Relaxed structures: Ca5As4P4

In Ca5As4P4, one As atom in 8 was replaced by S, Sn or Bi. All runs used one cell of 26 atoms, in which the atoms and the lattice relaxed.

Ca5As4P4 (C2/m), relaxed in r2SCAN+D3(BJ)-ATM (our DFT code):
{"group": "C2/m", "cell": {"a": 6.998, "b": 12.121, "c": 7.579, "beta": 108.35}, "sites": [["As", "8j", 0.2353, 0.3432, 0.7406], ["Ca", "2a", 0, 0, 0], ["Ca", "4g", 0, 0.3289, 0], ["Ca", "4h", 0, 0.1617, 0.5], ["P", "4i", 0.0461, 0.5, 0.661], ["P", "4i", 0.2219, 0.5, 0.259]]}

Ca5As4P4 (C2/m), relaxed in r2SCAN50 (our DFT code):
{"group": "C2/m", "cell": {"a": 7.035, "b": 12.16, "c": 7.615, "beta": 108.46}, "sites": [["As", "8j", 0.2325, 0.3456, 0.739], ["Ca", "2a", 0, 0, 0], ["Ca", "4g", 0, 0.3296, 0], ["Ca", "4h", 0, 0.1617, 0.5], ["P", "4i", 0.0459, 0.5, 0.6566], ["P", "4i", 0.2178, 0.5, 0.2621]]}

S substituting for As in Ca5As4P4 (C2/m), 1 in 8, relaxed in r2SCAN (our DFT code):
26
Lattice="7.007 -0.0552 0.0206 3.4556 6.1148 -0.0227 2.2905 -0.0959 14.3936" pbc="T T T"
Ca 6.949 4.038 0.008
As 8.21 1.905 1.82
P 4.41 0.025 1.928
As 4.66 4.236 1.906
P 2.326 0.051 2.451
Ca 5.852 2.024 3.649
Ca 9.184 4.086 3.656
P 2.136 0.183 4.726
As 3.419 1.924 5.342
P 7.134 -0.061 5.37
S 7.08 3.781 5.521
Ca 4.737 3.974 7.094
Ca 8.053 5.921 7.101
Ca 8.179 1.956 7.262
As 5.865 1.732 9.04
As 9.419 4.062 9.01
P 5.582 6.008 9.031
P 10.501 5.971 9.603
Ca 3.47 1.882 10.777
Ca 6.959 4.001 10.76
P 10.382 5.987 11.926
As 8.051 1.783 12.525
As 4.505 4.134 12.5
P 8.31 5.998 12.5
Ca 9.287 -0.135 14.407
Ca 5.781 1.987 14.382

S substituting for As in Ca5As4P4 (C2/m), 1 in 8, relaxed in PBEsol (our DFT code):
26
Lattice="6.9327 -0.0023 0.0036 3.4643 6.0164 -0.0023 2.2318 -0.0105 14.2068" pbc="T T T"
P 4.445 0.005 1.862
As 8.148 1.909 1.856
As 4.661 4.094 1.874
P 5.822 6.002 2.358
Ca 5.789 1.974 3.582
Ca 9.167 4.073 3.584
P 2.179 0.081 4.681
As 3.381 1.926 5.276
S 6.791 4.176 5.258
P 10.531 6.004 5.294
Ca 8.07 2.011 7.145
Ca 4.616 3.963 7.117
Ca 7.996 5.985 7.14
As 5.788 1.901 8.929
As 9.262 4.071 8.924
P 5.573 5.989 8.929
P 10.405 5.995 9.46
Ca 3.416 1.92 10.653
Ca 6.884 4.051 10.656
P 10.285 5.996 11.808
As 4.491 4.082 12.349
As 7.966 1.895 12.352
P 8.2 5.998 12.359
Ca 5.705 2.024 14.189
Ca 9.162 3.959 14.194
Ca 5.716 5.996 14.181

S substituting for As in Ca5As4P4 (C2/m), 1 in 8, relaxed in r2SCAN+D3(BJ)-ATM (our DFT code):
26
Lattice="6.9675 -0.0512 0.0194 3.4393 6.0803 -0.0218 2.2753 -0.0911 14.3051" pbc="T T T"
Ca 6.912 4.008 0.008
As 8.163 1.902 1.809
P 4.397 0.024 1.911
As 4.636 4.205 1.897
P 2.318 0.048 2.433
Ca 5.821 2.011 3.626
Ca 9.135 4.068 3.633
P 2.125 0.181 4.708
P 7.083 -0.059 5.342
As 3.403 1.923 5.307
S 7.038 3.765 5.474
Ca 4.712 3.947 7.053
Ca 8.008 5.895 7.054
Ca 8.133 1.956 7.215
As 5.826 1.739 8.979
As 9.362 4.041 8.955
P 5.559 5.98 8.974
P 10.443 5.947 9.542
Ca 3.45 1.874 10.711
Ca 6.919 3.985 10.694
P 10.323 5.959 11.857
As 8.008 1.787 12.447
As 4.483 4.106 12.425
P 8.255 5.969 12.428
Ca 9.229 -0.129 14.322
Ca 5.747 1.989 14.294

S substituting for As in Ca5As4P4 (C2/m), 1 in 8, relaxed in HSE06 (VASP):
26
Lattice="7.0088 -0.057 0.0165 3.4549 6.1196 -0.0255 2.2826 -0.0983 14.4151" pbc="T T T"
Ca 6.95 4.047 0.001
As 8.215 1.9 1.829
P 4.401 0.024 1.931
As 4.664 4.249 1.908
P 2.324 0.055 2.466
Ca 5.846 2.025 3.652
Ca 9.183 4.097 3.658
P 2.15 0.153 4.723
As 3.4 1.911 5.343
P 7.154 -0.056 5.369
S 7.072 3.79 5.522
Ca 4.726 3.972 7.104
Ca 8.055 5.925 7.111
Ca 8.173 1.95 7.265
As 9.419 4.068 9.025
P 5.563 6.01 9.05
As 5.866 1.724 9.06
P 10.495 5.972 9.63
Ca 3.463 1.878 10.791
Ca 6.952 4.006 10.772
P 10.378 5.99 11.918
As 8.039 1.776 12.531
As 4.492 4.143 12.507
P 8.316 6.001 12.505
Ca 9.278 -0.136 14.422
Ca 5.774 1.984 14.399

Sn substituting for As in Ca5As4P4 (C2/m), 1 in 8, spin-polarized, relaxed in r2SCAN (our DFT code):
26
Lattice="7.0508 -0.0227 -0.0163 3.5056 6.1172 0.0038 2.2291 0.0207 14.6816" pbc="T T T"
As 8.288 1.9 1.814
As 4.784 4.209 1.851
P 7.939 6.083 1.86
P 2.363 0.029 2.467
Ca 5.806 1.858 3.527
Ca 9.469 4.09 3.535
P 2.219 0.06 4.819
P 7.189 0.002 5.4
As 3.414 1.951 5.432
Sn 6.965 4.076 5.419
Ca 8.185 2.006 7.397
Ca 4.547 4.094 7.427
Ca 4.604 0.068 7.451
As 5.899 1.93 9.288
As 9.364 4.231 9.29
P 5.539 6.122 9.315
P 7.009 0.008 9.875
Ca 3.429 2.008 11.036
Ca 6.943 4.147 11.046
P 6.9 0.007 12.197
P 4.827 0.013 12.767
As 8.035 1.913 12.772
As 4.493 4.235 12.785
Ca 2.275 0.021 14.633
Ca 5.756 2.086 14.659
Ca 9.274 4.041 14.654

Sn substituting for As in Ca5As4P4 (C2/m), 1 in 8, spin-polarized, relaxed in PBEsol (our DFT code):
26
Lattice="6.9473 -0.0376 -0.0227 3.441 6.0549 0.0071 2.1827 0.0316 14.5273" pbc="T T T"
As 8.151 1.888 1.803
As 4.705 4.135 1.838
P 7.836 6.002 1.817
P 2.329 0.027 2.448
Ca 5.702 1.808 3.48
Ca 9.327 4.057 3.486
P 2.191 0.052 4.804
Sn 6.848 3.986 5.348
P 7.036 -0.007 5.359
As 3.36 1.99 5.373
Ca 4.552 0.078 7.329
Ca 8.07 1.97 7.332
Ca 4.462 4.066 7.354
As 5.797 1.936 9.182
As 9.182 4.17 9.181
P 5.472 6.055 9.214
P 6.898 0.006 9.757
Ca 3.364 1.989 10.912
Ca 6.82 4.114 10.936
P 6.781 0.006 12.072
P 4.708 0.02 12.641
As 7.918 1.911 12.634
As 4.411 4.181 12.65
Ca 5.65 2.07 14.502
Ca 9.11 3.999 14.49
Ca 5.661 6.084 14.498

Sn substituting for As in Ca5As4P4 (C2/m), 1 in 8, spin-polarized, relaxed in r2SCAN+D3(BJ)-ATM (our DFT code):
26
Lattice="7.0078 -0.0215 -0.0152 3.4852 6.0845 0.0029 2.2176 0.0178 14.5978" pbc="T T T"
As 8.232 1.898 1.805
As 4.756 4.18 1.842
P 7.9 6.05 1.841
P 2.349 0.031 2.451
Ca 5.768 1.846 3.508
Ca 9.412 4.073 3.514
P 2.206 0.061 4.797
P 7.135 0.002 5.379
As 3.396 1.952 5.401
Sn 6.927 4.047 5.385
Ca 4.586 0.067 7.397
Ca 8.142 2 7.363
Ca 4.526 4.062 7.386
As 5.861 1.924 9.236
As 9.305 4.2 9.234
P 5.519 6.084 9.257
P 6.969 0.006 9.816
Ca 3.41 1.993 10.972
Ca 6.904 4.124 10.983
P 6.858 0.004 12.131
P 4.789 0.012 12.7
As 7.992 1.906 12.701
As 4.471 4.203 12.711
Ca 2.255 0.017 14.556
Ca 5.721 2.083 14.574
Ca 9.218 4.01 14.566

Sn substituting for As in Ca5As4P4 (C2/m), 1 in 8, spin-polarized, relaxed in r2SCAN50 (our DFT code):
26
Lattice="7.0589 -0.0324 -0.0298 3.5012 6.1169 0.0032 2.2034 0.0325 14.6321" pbc="T T T"
As 8.316 1.86 1.792
As 4.805 4.232 1.865
P 7.917 6.084 1.869
P 2.364 0.029 2.477
Ca 5.835 1.843 3.523
Ca 9.469 4.06 3.518
P 2.225 0.081 4.748
P 10.733 6.089 5.339
As 3.405 1.919 5.4
Sn 6.935 4.126 5.367
Ca 8.148 1.999 7.318
Ca 4.521 4.105 7.393
Ca 4.503 0.066 7.484
P 1.979 0.025 9.296
As 5.896 1.91 9.26
As 9.362 4.256 9.262
P 6.982 0.014 9.859
Ca 3.41 2.023 11.002
Ca 6.923 4.151 11.003
P 6.895 0.011 12.117
P 4.842 0.018 12.702
As 8.009 1.892 12.709
As 4.454 4.273 12.731
Ca 5.744 2.092 14.607
Ca 9.26 4.048 14.605
Ca 5.765 6.144 14.582

Sn substituting for As in Ca5As4P4 (C2/m), 1 in 8, spin-polarized, relaxed in HSE06 (VASP):
26
Lattice="7.0622 -0.0334 -0.0296 3.502 6.1351 0.0044 2.205 0.0348 14.6843" pbc="T T T"
As 8.31 1.879 1.796
As 4.799 4.229 1.867
P 7.929 6.094 1.873
P 2.368 0.029 2.482
Ca 5.828 1.842 3.523
Ca 9.478 4.078 3.525
P 2.221 0.078 4.791
P 7.218 -0.016 5.368
As 3.411 1.951 5.423
Sn 6.937 4.11 5.385
Ca 8.163 2.002 7.365
Ca 4.521 4.129 7.427
Ca 4.53 0.072 7.486
P 1.997 0.022 9.326
As 5.893 1.932 9.288
As 9.353 4.259 9.291
P 6.993 0.015 9.883
Ca 3.411 2.026 11.039
Ca 6.925 4.168 11.045
P 6.892 0.013 12.173
P 4.829 0.02 12.752
As 8.023 1.912 12.76
As 4.462 4.273 12.78
Ca 5.771 6.164 14.633
Ca 5.746 2.091 14.66
Ca 9.263 4.066 14.656

Bi substituting for As in Ca5As4P4 (C2/m), 1 in 8, relaxed in r2SCAN (our DFT code):
26
Lattice="7.0949 -0.0106 -0.0143 3.5382 6.1547 -0.0054 2.2467 0.0008 14.5817" pbc="T T T"
As 8.338 1.914 1.828
As 4.822 4.245 1.843
P 7.977 6.128 1.851
P 2.371 0.025 2.456
Ca 5.813 1.882 3.534
Ca 9.538 4.145 3.538
P 2.203 0.112 4.792
P 7.241 0.03 5.374
As 3.416 1.958 5.394
Bi 7.022 4.095 5.365
Ca 4.742 0.072 7.298
Ca 4.583 4.095 7.332
Ca 8.272 2.011 7.387
As 5.949 1.922 9.222
As 9.435 4.26 9.206
P 5.581 6.119 9.234
P 7.061 -0.006 9.803
Ca 3.455 1.996 10.946
Ca 6.998 4.156 10.957
P 10.481 6.147 12.112
P 4.867 -0.002 12.683
As 8.083 1.904 12.689
As 4.526 4.242 12.695
Ca 2.284 0 14.543
Ca 5.788 2.083 14.563
Ca 9.338 4.051 14.55

Bi substituting for As in Ca5As4P4 (C2/m), 1 in 8, relaxed in PBEsol (our DFT code):
26
Lattice="7.0157 -0.008 -0.0106 3.5009 6.0854 -0.0035 2.229 0.0018 14.4207" pbc="T T T"
As 8.235 1.92 1.818
As 4.771 4.172 1.823
P 7.923 6.049 1.816
P 2.351 0.026 2.422
Ca 5.746 1.848 3.491
Ca 9.443 4.112 3.501
P 2.176 0.114 4.754
P 7.129 0.037 5.333
As 3.397 1.963 5.333
Bi 6.954 4.029 5.303
Ca 4.678 0.078 7.229
Ca 8.19 1.985 7.311
Ca 4.531 4.052 7.253
As 5.885 1.932 9.122
As 9.315 4.198 9.11
P 5.558 6.04 9.127
P 6.99 -0.003 9.686
Ca 3.424 1.967 10.821
Ca 6.928 4.118 10.848
P 10.37 6.08 11.992
P 4.789 0.004 12.554
As 8.013 1.905 12.55
As 4.495 4.173 12.553
Ca 5.731 2.062 14.406
Ca 9.243 4.004 14.385
Ca 5.762 6.086 14.386

Bi substituting for As in Ca5As4P4 (C2/m), 1 in 8, relaxed in r2SCAN+D3(BJ)-ATM (our DFT code):
26
Lattice="7.0553 -0.0094 -0.0096 3.5194 6.1124 -0.0031 2.2439 0.0011 14.5001" pbc="T T T"
As 8.286 1.911 1.822
As 4.794 4.208 1.832
P 7.946 6.084 1.837
P 2.359 0.026 2.435
Ca 5.782 1.868 3.516
Ca 9.488 4.121 3.523
P 2.194 0.112 4.772
Bi 6.991 4.059 5.342
P 7.194 0.031 5.356
As 3.405 1.953 5.368
Ca 4.722 0.072 7.259
Ca 4.565 4.058 7.298
Ca 8.234 2.005 7.355
As 5.918 1.917 9.174
As 9.383 4.226 9.162
P 5.569 6.075 9.183
P 7.029 -0.006 9.746
Ca 3.443 1.982 10.885
Ca 6.966 4.129 10.901
P 10.429 6.105 12.054
P 4.837 0 12.618
As 8.05 1.897 12.621
As 4.513 4.208 12.624
Ca 2.283 0.001 14.459
Ca 5.765 2.079 14.484
Ca 9.295 4.014 14.471

Bi substituting for As in Ca5As4P4 (C2/m), 1 in 8, relaxed in r2SCAN50 (our DFT code):
26
Lattice="7.0945 -0.0113 -0.017 3.5374 6.1347 -0.0058 2.2411 0.0027 14.5523" pbc="T T T"
As 8.347 1.886 1.834
As 4.827 4.255 1.852
P 7.948 6.111 1.866
P 2.361 0.025 2.48
Ca 5.816 1.88 3.53
Ca 9.526 4.13 3.534
P 2.216 0.099 4.752
P 7.27 0.025 5.342
Bi 7.002 4.108 5.349
As 3.398 1.925 5.37
Ca 4.762 0.069 7.265
Ca 4.583 4.081 7.32
Ca 8.263 2.012 7.362
As 5.954 1.893 9.213
As 9.444 4.268 9.198
P 5.546 6.105 9.231
P 7.048 -0.005 9.81
Ca 3.449 1.99 10.922
Ca 6.99 4.146 10.929
P 10.481 6.128 12.059
P 4.886 -0.001 12.641
As 8.061 1.879 12.65
As 4.506 4.252 12.659
Ca 2.291 0.003 14.502
Ca 5.781 2.077 14.534
Ca 9.331 4.04 14.525

Bi substituting for As in Ca5As4P4 (C2/m), 1 in 8, relaxed in HSE06 (VASP):
26
Lattice="7.1088 -0.0081 -0.0131 3.5473 6.1548 -0.0059 2.2537 -0.0009 14.5989" pbc="T T T"
As 8.356 1.911 1.84
As 4.837 4.255 1.854
P 7.978 6.128 1.868
P 2.371 0.027 2.479
Ca 5.824 1.878 3.537
Ca 9.558 4.149 3.543
P 2.215 0.102 4.779
P 7.272 0.033 5.368
As 3.419 1.948 5.392
Bi 7.031 4.102 5.365
Ca 4.77 0.074 7.296
Ca 4.593 4.102 7.343
Ca 8.291 2.008 7.397
As 5.969 1.914 9.242
As 9.458 4.272 9.227
P 5.58 6.118 9.259
P 7.076 -0.006 9.836
Ca 3.464 1.993 10.956
Ca 7.013 4.159 10.97
P 10.504 6.148 12.111
P 4.89 -0.002 12.687
As 8.096 1.896 12.697
As 4.532 4.25 12.703
Ca 2.301 0 14.552
Ca 5.801 2.074 14.582
Ca 9.36 4.057 14.57
